Relaxed crystal structures

Hg24Cd7RuSe32 (P1), relaxed in r2SCAN+rVV10:
{"group": "P1", "cell": {"a": 13.484, "b": 13.525, "c": 13.318, "alpha": 116.03, "beta": 100.03, "gamma": 112.84}, "sites": [["Hg", "1a", 0.4171, 0.4168, 0.9997], ["Hg", "1a", 0.323, 0.8311, 0.9874], ["Hg", "1a", 0.708, 0.0764, 0.1127], ["Hg", "1a", 0.537, 0.1578, 0.3649], ["Hg", "1a", 0.4458, 0.0804, 0.8699], ["Hg", "1a", 0.2774, 0.1482, 0.1047], ["Hg", "1a", 0.9067, 0.4058, 0.4941], ["Hg", "1a", 0.8334, 0.8346, 0.5015], ["Hg", "1a", 0.1969, 0.076, 0.6272], ["Hg", "1a", 0.0399, 0.1819, 0.8799], ["Hg", "1a", 0.9598, 0.0801, 0.3664], ["Hg", "1a", 0.7878, 0.1601, 0.6195], ["Hg", "1a", 0.9197, 0.908, 0.978], ["Hg", "1a", 0.8254, 0.3374, 0.9968], ["Hg", "1a", 0.2021, 0.5834, 0.1251], ["Hg", "1a", 0.0444, 0.6658, 0.392], ["Hg", "1a", 0.9616, 0.5888, 0.8689], ["Hg", "1a", 0.7974, 0.6701, 0.1297], ["Hg", "1a", 0.4121, 0.9141, 0.4974], ["Hg", "1a", 0.3374, 0.3273, 0.4958], ["Hg", "1a", 0.7141, 0.5907, 0.6227], ["Hg", "1a", 0.5387, 0.6605, 0.8751], ["Hg", "1a", 0.4518, 0.5731, 0.3608], ["Hg", "1a", 0.3002, 0.662, 0.6195], ["Ru", "1a", 0.0775, 0.8261, 0.7208], ["Cd", "1a", 0.6655, 0.4144, 0.2467], ["Cd", "1a", 0.5801, 0.8349, 0.2468], ["Cd", "1a", 0.164, 0.4127, 0.7426], ["Cd", "1a", 0.5822, 0.3311, 0.7439], ["Cd", "1a", 0.1625, 0.9156, 0.2518], ["Cd", "1a", 0.0797, 0.3348, 0.2488], ["Cd", "1a", 0.6634, 0.9144, 0.748], ["Se", "1a", 0.4148, 0.2311, 0.8083], ["Se", "1a", 0.3322, 0.6421, 0.811], ["Se", "1a", 0.0879, 0.6444, 0.5828], ["Se", "1a", 0.657, 0.2233, 0.0569], ["Se", "1a", 0.5359, 0.9737, 0.1752], ["Se", "1a", 0.7089, 0.8871, 0.9311], ["Se", "1a", 0.2549, 0.9526, 0.9006], ["Se", "1a", 0.4571, 0.8963, 0.6887], ["Se", "1a", 0.9128, 0.2262, 0.3081], ["Se", "1a", 0.8347, 0.6449, 0.3168], ["Se", "1a", 0.5865, 0.6477, 0.0684], ["Se", "1a", 0.1665, 0.2252, 0.5604], ["Se", "1a", 0.0388, 0.979, 0.7049], ["Se", "1a", 0.2027, 0.8932, 0.4396], ["Se", "1a", 0.7919, 0.9771, 0.433], ["Se", "1a", 0.9568, 0.8938, 0.1765], ["Se", "1a", 0.9409, 0.7401, 0.7931], ["Se", "1a", 0.8261, 0.1457, 0.8135], ["Se", "1a", 0.5802, 0.143, 0.5586], ["Se", "1a", 0.1652, 0.733, 0.0644], ["Se", "1a", 0.0352, 0.4806, 0.1905], ["Se", "1a", 0.211, 0.4033, 0.9385], ["Se", "1a", 0.7915, 0.4853, 0.9326], ["Se", "1a", 0.9567, 0.3918, 0.6872], ["Se", "1a", 0.4152, 0.729, 0.3108], ["Se", "1a", 0.3287, 0.1382, 0.3027], ["Se", "1a", 0.0793, 0.1497, 0.063], ["Se", "1a", 0.6601, 0.7288, 0.5584], ["Se", "1a", 0.5475, 0.4821, 0.6863], ["Se", "1a", 0.7035, 0.3926, 0.4346], ["Se", "1a", 0.2894, 0.4711, 0.4313], ["Se", "1a", 0.4536, 0.3832, 0.181]]}

Hg24Cd7MoSe32 (Cm), relaxed in r2SCAN+rVV10:
{"group": "Cm", "cell": {"a": 20.568, "b": 17.328, "c": 14.252, "beta": 133.29}, "sites": [["Hg", "2a", 0, 0, 0], ["Hg", "2a", 0.0036, 0, 0.4974], ["Hg", "2a", 0.495, 0, 0.997], ["Hg", "2a", 0.5067, 0, 0.5132], ["Hg", "4b", 0.0832, 0.3755, 0.8321], ["Hg", "4b", 0.0841, 0.3754, 0.3339], ["Hg", "4b", 0.0866, 0.1253, 0.3302], ["Hg", "4b", 0.0898, 0.1233, 0.8393], ["Hg", "4b", 0.2471, 0.1295, 0.739], ["Hg", "4b", 0.2496, 0.3775, 0.249], ["Hg", "4b", 0.2539, 0.375, 0.7522], ["Hg", "4b", 0.255, 0.1236, 0.2515], ["Hg", "4b", 0.338, 0.2515, 0.0859], ["Hg", "4b", 0.3382, 0.2532, 0.5845], ["Cd", "2a", 0.3351, 0, 0.5842], ["Cd", "2a", 0.8339, 0, 0.0858], ["Cd", "2a", 0.837, 0, 0.5852], ["Cd", "4b", 0.0002, 0.2489, 0.5001], ["Cd", "4b", 0.0023, 0.2507, 0.0008], ["Mo", "2a", 0.3417, 0, 0.0829], ["Se", "2a", 0.0018, 0, 0.3098], ["Se", "2a", 0.002, 0, 0.8145], ["Se", "2a", 0.324, 0, 0.8911], ["Se", "2a", 0.3365, 0, 0.4], ["Se", "2a", 0.4913, 0, 0.3074], ["Se", "2a", 0.4995, 0, 0.8142], ["Se", "2a", 0.8337, 0, 0.8992], ["Se", "2a", 0.8362, 0, 0.3987], ["Se", "4b", 0.0029, 0.2493, 0.3169], ["Se", "4b", 0.0042, 0.2478, 0.8169], ["Se", "4b", 0.0816, 0.3759, 0.1447], ["Se", "4b", 0.0833, 0.125, 0.6456], ["Se", "4b", 0.0861, 0.1258, 0.1431], ["Se", "4b", 0.0856, 0.3721, 0.6476], ["Se", "4b", 0.2507, 0.374, 0.0628], ["Se", "4b", 0.2508, 0.377, 0.5622], ["Se", "4b", 0.2534, 0.1263, 0.5609], ["Se", "4b", 0.2623, 0.114, 0.0676], ["Se", "4b", 0.3332, 0.251, 0.3927], ["Se", "4b", 0.3358, 0.2491, 0.8971]]}

Hg3CdSe4 (Pmn21), relaxed in r2SCANh:
{"group": "Pmn2_1", "cell": {"a": 8.701, "b": 7.534, "c": 7.114}, "sites": [["Hg", "2a", 0, 0.1666, 0], ["Hg", "4b", 0.2498, 0.3338, 0.5], ["Cd", "2a", 0, 0.8335, 0.4997], ["Se", "2a", 0, 0.1652, 0.6239], ["Se", "2a", 0, 0.8329, 0.1261], ["Se", "4b", 0.249, 0.6675, 0.6238]]}

Hg24Cd7MnSe32 (Cm), relaxed in r2SCAN+rVV10:
{"group": "Cm", "cell": {"a": 20.634, "b": 17.31, "c": 14.179, "beta": 133.4}, "sites": [["Hg", "2a", 0, 0, 0], ["Hg", "2a", 0.0007, 0, 0.4963], ["Hg", "2a", 0.498, 0, 0.996], ["Hg", "2a", 0.4989, 0, 0.4948], ["Hg", "4b", 0.1653, 0.2508, 0.9127], ["Hg", "4b", 0.1656, 0.249, 0.4122], ["Hg", "4b", 0.2482, 0.124, 0.7445], ["Hg", "4b", 0.2481, 0.1245, 0.2479], ["Hg", "4b", 0.2492, 0.3752, 0.2465], ["Hg", "4b", 0.2487, 0.3747, 0.746], ["Hg", "4b", 0.4132, 0.124, 0.6595], ["Hg", "4b", 0.4143, 0.1252, 0.162], ["Hg", "4b", 0.4163, 0.3753, 0.6643], ["Hg", "4b", 0.4172, 0.3759, 0.1639], ["Cd", "2a", 0.1655, 0, 0.9123], ["Cd", "2a", 0.6654, 0, 0.9127], ["Cd", "2a", 0.6658, 0, 0.4122], ["Cd", "4b", 0.4986, 0.25, 0.4959], ["Cd", "4b", 0.4986, 0.2499, 0.995], ["Mn", "2a", 0.1657, 0, 0.4134], ["Se", "2a", 0, 0, 0.6835], ["Se", "2a", 0.007, 0, 0.1949], ["Se", "2a", 0.1657, 0, 0.0986], ["Se", "2a", 0.166, 0, 0.592], ["Se", "2a", 0.4993, 0, 0.1849], ["Se", "2a", 0.4998, 0, 0.6838], ["Se", "2a", 0.6652, 0, 0.0991], ["Se", "2a", 0.6659, 0, 0.599], ["Se", "4b", 0.1644, 0.2499, 0.5992], ["Se", "4b", 0.165, 0.2497, 0.1004], ["Se", "4b", 0.2444, 0.1193, 0.4323], ["Se", "4b", 0.2475, 0.1247, 0.9315], ["Se", "4b", 0.2489, 0.3748, 0.4342], ["Se", "4b", 0.2497, 0.3761, 0.935], ["Se", "4b", 0.4148, 0.1257, 0.3504], ["Se", "4b", 0.4156, 0.1255, 0.85], ["Se", "4b", 0.4162, 0.3746, 0.3509], ["Se", "4b", 0.4162, 0.3751, 0.852], ["Se", "4b", 0.4979, 0.2491, 0.6819], ["Se", "4b", 0.4985, 0.2497, 0.1816]]}

Hg24Cd7CrSe32 (Cm), relaxed in r2SCAN+rVV10:
{"group": "Cm", "cell": {"a": 20.432, "b": 17.403, "c": 14.18, "beta": 133.28}, "sites": [["Hg", "2a", 0, 0, 0], ["Hg", "2a", 0.0044, 0, 0.4942], ["Hg", "2a", 0.4905, 0, 0.9917], ["Hg", "2a", 0.5008, 0, 0.5101], ["Hg", "4b", 0.0765, 0.379, 0.3261], ["Hg", "4b", 0.0822, 0.3745, 0.8296], ["Hg", "4b", 0.091, 0.1255, 0.3332], ["Hg", "4b", 0.0942, 0.1223, 0.8429], ["Hg", "4b", 0.2472, 0.1272, 0.7439], ["Hg", "4b", 0.2485, 0.3768, 0.2506], ["Hg", "4b", 0.2525, 0.3753, 0.7452], ["Hg", "4b", 0.254, 0.1237, 0.2403], ["Hg", "4b", 0.3371, 0.2537, 0.583], ["Hg", "4b", 0.3376, 0.2577, 0.0841], ["Cd", "2a", 0.3341, 0, 0.5827], ["Cd", "2a", 0.8345, 0, 0.0835], ["Cd", "2a", 0.8381, 0, 0.5851], ["Cd", "4b", 0.0013, 0.2503, 0.9982], ["Cd", "4b", 0.4984, 0.2504, 0.4958], ["Cr", "2a", 0.3382, 0, 0.0811], ["Se", "2a", 0.0039, 0, 0.3075], ["Se", "2a", 0.004, 0, 0.8149], ["Se", "2a", 0.3217, 0, 0.8897], ["Se", "2a", 0.3297, 0, 0.3921], ["Se", "2a", 0.4881, 0, 0.3064], ["Se", "2a", 0.4997, 0, 0.8123], ["Se", "2a", 0.8316, 0, 0.8935], ["Se", "2a", 0.836, 0, 0.3964], ["Se", "4b", 0.0045, 0.2465, 0.8146], ["Se", "4b", 0.0042, 0.248, 0.315], ["Se", "4b", 0.0785, 0.3761, 0.14], ["Se", "4b", 0.0797, 0.1255, 0.6404], ["Se", "4b", 0.0835, 0.3728, 0.6433], ["Se", "4b", 0.086, 0.1259, 0.1411], ["Se", "4b", 0.2482, 0.3776, 0.5543], ["Se", "4b", 0.2495, 0.3772, 0.0623], ["Se", "4b", 0.2558, 0.1266, 0.5656], ["Se", "4b", 0.2656, 0.1218, 0.065], ["Se", "4b", 0.3308, 0.2494, 0.3889], ["Se", "4b", 0.3337, 0.251, 0.8924]]}

Hg24Cd7CoSe32 (Cm), relaxed in r2SCAN+rVV10:
{"group": "Cm", "cell": {"a": 20.599, "b": 17.272, "c": 14.16, "beta": 133.42}, "sites": [["Hg", "2a", 0, 0, 0], ["Hg", "2a", 0.0004, 0, 0.4892], ["Hg", "2a", 0.495, 0, 0.9918], ["Hg", "2a", 0.4968, 0, 0.4861], ["Hg", "4b", 0.1629, 0.2475, 0.4061], ["Hg", "4b", 0.1632, 0.2513, 0.907], ["Hg", "4b", 0.2444, 0.1232, 0.2445], ["Hg", "4b", 0.2452, 0.1228, 0.7348], ["Hg", "4b", 0.2468, 0.3752, 0.241], ["Hg", "4b", 0.247, 0.3746, 0.7418], ["Hg", "4b", 0.4092, 0.1218, 0.6515], ["Hg", "4b", 0.41, 0.1253, 0.1552], ["Hg", "4b", 0.4153, 0.3756, 0.66], ["Hg", "4b", 0.4182, 0.3762, 0.1614], ["Cd", "2a", 0.1631, 0, 0.9046], ["Cd", "2a", 0.6635, 0, 0.908], ["Cd", "2a", 0.6646, 0, 0.4069], ["Cd", "4b", 0.4963, 0.2498, 0.4912], ["Cd", "4b", 0.4966, 0.2501, 0.9883], ["Co", "2a", 0.1635, 0, 0.4066], ["Se", "2a", 0.0116, 0, 0.1992], ["Se", "2a", 0.1636, 0, 0.0911], ["Se", "2a", 0.164, 0, 0.578], ["Se", "2a", 0.4968, 0, 0.1808], ["Se", "2a", 0.4986, 0, 0.6772], ["Se", "2a", 0.6623, 0, 0.0935], ["Se", "2a", 0.6645, 0, 0.5938], ["Se", "2a", 0.9978, 0, 0.6752], ["Se", "4b", 0.1619, 0.2503, 0.5934], ["Se", "4b", 0.1636, 0.249, 0.0958], ["Se", "4b", 0.2387, 0.1145, 0.4264], ["Se", "4b", 0.2444, 0.1249, 0.9224], ["Se", "4b", 0.2471, 0.3737, 0.4295], ["Se", "4b", 0.2495, 0.3765, 0.9323], ["Se", "4b", 0.4109, 0.1261, 0.3439], ["Se", "4b", 0.4136, 0.1253, 0.8442], ["Se", "4b", 0.4141, 0.3742, 0.3454], ["Se", "4b", 0.4147, 0.3762, 0.8475], ["Se", "4b", 0.4948, 0.2478, 0.6765], ["Se", "4b", 0.4962, 0.2489, 0.1749]]}

Hg24Cd7TiSe32 (Cm), relaxed in r2SCAN+rVV10:
{"group": "Cm", "cell": {"a": 20.669, "b": 17.313, "c": 14.205, "beta": 133.41}, "sites": [["Hg", "2a", 0, 0, 0], ["Hg", "2a", 0.0013, 0, 0.4945], ["Hg", "2a", 0.4983, 0, 0.4955], ["Hg", "2a", 0.5023, 0, 0.9983], ["Hg", "4b", 0.0816, 0.3745, 0.3277], ["Hg", "4b", 0.0817, 0.3753, 0.8253], ["Hg", "4b", 0.0827, 0.1231, 0.8287], ["Hg", "4b", 0.0844, 0.1251, 0.3292], ["Hg", "4b", 0.2505, 0.3751, 0.2471], ["Hg", "4b", 0.2514, 0.1244, 0.7485], ["Hg", "4b", 0.2514, 0.3755, 0.7461], ["Hg", "4b", 0.2519, 0.1254, 0.2453], ["Hg", "4b", 0.3335, 0.2505, 0.5803], ["Hg", "4b", 0.3347, 0.2514, 0.08], ["Cd", "2a", 0.3326, 0, 0.5794], ["Cd", "2a", 0.8316, 0, 0.0801], ["Cd", "2a", 0.8335, 0, 0.5785], ["Cd", "4b", 0.0004, 0.2498, 0.996], ["Cd", "4b", 0.0007, 0.2492, 0.4983], ["Ti", "2a", 0.3337, 0, 0.0811], ["Se", "2a", 0.3324, 0, 0.3932], ["Se", "2a", 0.335, 0, 0.9049], ["Se", "2a", 0.4914, 0, 0.2971], ["Se", "2a", 0.4983, 0, 0.8074], ["Se", "2a", 0.8331, 0, 0.8949], ["Se", "2a", 0.8346, 0, 0.3935], ["Se", "2a", 0.9979, 0, 0.8093], ["Se", "2a", 0.999, 0, 0.3053], ["Se", "4b", 0.0001, 0.2493, 0.3114], ["Se", "4b", 0.0012, 0.2491, 0.8104], ["Se", "4b", 0.0831, 0.374, 0.1417], ["Se", "4b", 0.0842, 0.1248, 0.6427], ["Se", "4b", 0.0835, 0.3749, 0.6399], ["Se", "4b", 0.0851, 0.126, 0.1423], ["Se", "4b", 0.2486, 0.3744, 0.0572], ["Se", "4b", 0.2488, 0.3763, 0.5562], ["Se", "4b", 0.2509, 0.1245, 0.5607], ["Se", "4b", 0.254, 0.1187, 0.0584], ["Se", "4b", 0.3346, 0.2499, 0.3933], ["Se", "4b", 0.3349, 0.2502, 0.893]]}

CuHg24Cd7Se32 (Cm), relaxed in r2SCAN+rVV10:
{"group": "Cm", "cell": {"a": 20.587, "b": 17.248, "c": 14.17, "beta": 133.48}, "sites": [["Cu", "2a", 0, 0, 0], ["Hg", "2a", 0.1606, 0, 0.9146], ["Hg", "2a", 0.1643, 0, 0.4062], ["Hg", "2a", 0.6666, 0, 0.917], ["Hg", "2a", 0.6693, 0, 0.4212], ["Hg", "4b", 0.0002, 0.2512, 0.4994], ["Hg", "4b", 0.246, 0.1215, 0.2482], ["Hg", "4b", 0.2482, 0.125, 0.748], ["Hg", "4b", 0.2518, 0.3754, 0.2507], ["Hg", "4b", 0.2569, 0.3761, 0.7595], ["Hg", "4b", 0.416, 0.1248, 0.1652], ["Hg", "4b", 0.4163, 0.1261, 0.6668], ["Hg", "4b", 0.4185, 0.3764, 0.1614], ["Hg", "4b", 0.4201, 0.3792, 0.6724], ["Hg", "4b", 0.4986, 0.2542, 0.0011], ["Cd", "2a", 0.0003, 0, 0.5011], ["Cd", "2a", 0.5001, 0, 0.001], ["Cd", "2a", 0.5002, 0, 0.5001], ["Cd", "4b", 0.1673, 0.2502, 0.4177], ["Cd", "4b", 0.167, 0.25, 0.918], ["Se", "2a", 0.0001, 0, 0.3155], ["Se", "2a", 0.1508, 0, 0.2073], ["Se", "2a", 0.1656, 0, 0.7315], ["Se", "2a", 0.4996, 0, 0.8137], ["Se", "2a", 0.5006, 0, 0.3139], ["Se", "2a", 0.6664, 0, 0.729], ["Se", "2a", 0.6666, 0, 0.2298], ["Se", "2a", 0.9994, 0, 0.83], ["Se", "4b", 0.0002, 0.2493, 0.3118], ["Se", "4b", 0.001, 0.2495, 0.8145], ["Se", "4b", 0.1672, 0.2504, 0.2311], ["Se", "4b", 0.168, 0.2521, 0.7319], ["Se", "4b", 0.2483, 0.1239, 0.5602], ["Se", "4b", 0.2493, 0.125, 0.0626], ["Se", "4b", 0.2513, 0.3739, 0.5652], ["Se", "4b", 0.2521, 0.3745, 0.0635], ["Se", "4b", 0.4148, 0.1237, 0.4772], ["Se", "4b", 0.4167, 0.1259, 0.9782], ["Se", "4b", 0.4185, 0.3751, 0.4831], ["Se", "4b", 0.4255, 0.3866, 0.9827]]}
